Relaxed structures from a DFT study of these cases:
- solid GeBr4; molecular crystal, 8 formula units per primitive cell
- gaseous GeBr4; 8 formula units per primitive cell

They can include metastable forms, forms that only their symmetry keeps from distorting, and reference structures, such as a clean host or a free molecule. Many lattices were held, and may come from another functional.

The crystal (GeBr4), relaxed in rev-vdW-DF2 with the lattice free:
{"group": "Pa-3", "cell": {"a": 11.051}, "sites": [["Br", "8c", 0.2496, 0.7496, 0.7504], ["Br", "24d", 0.0045, 0.2488, 0.5148], ["Ge", "8c", 0.13, 0.13, 0.13]]}
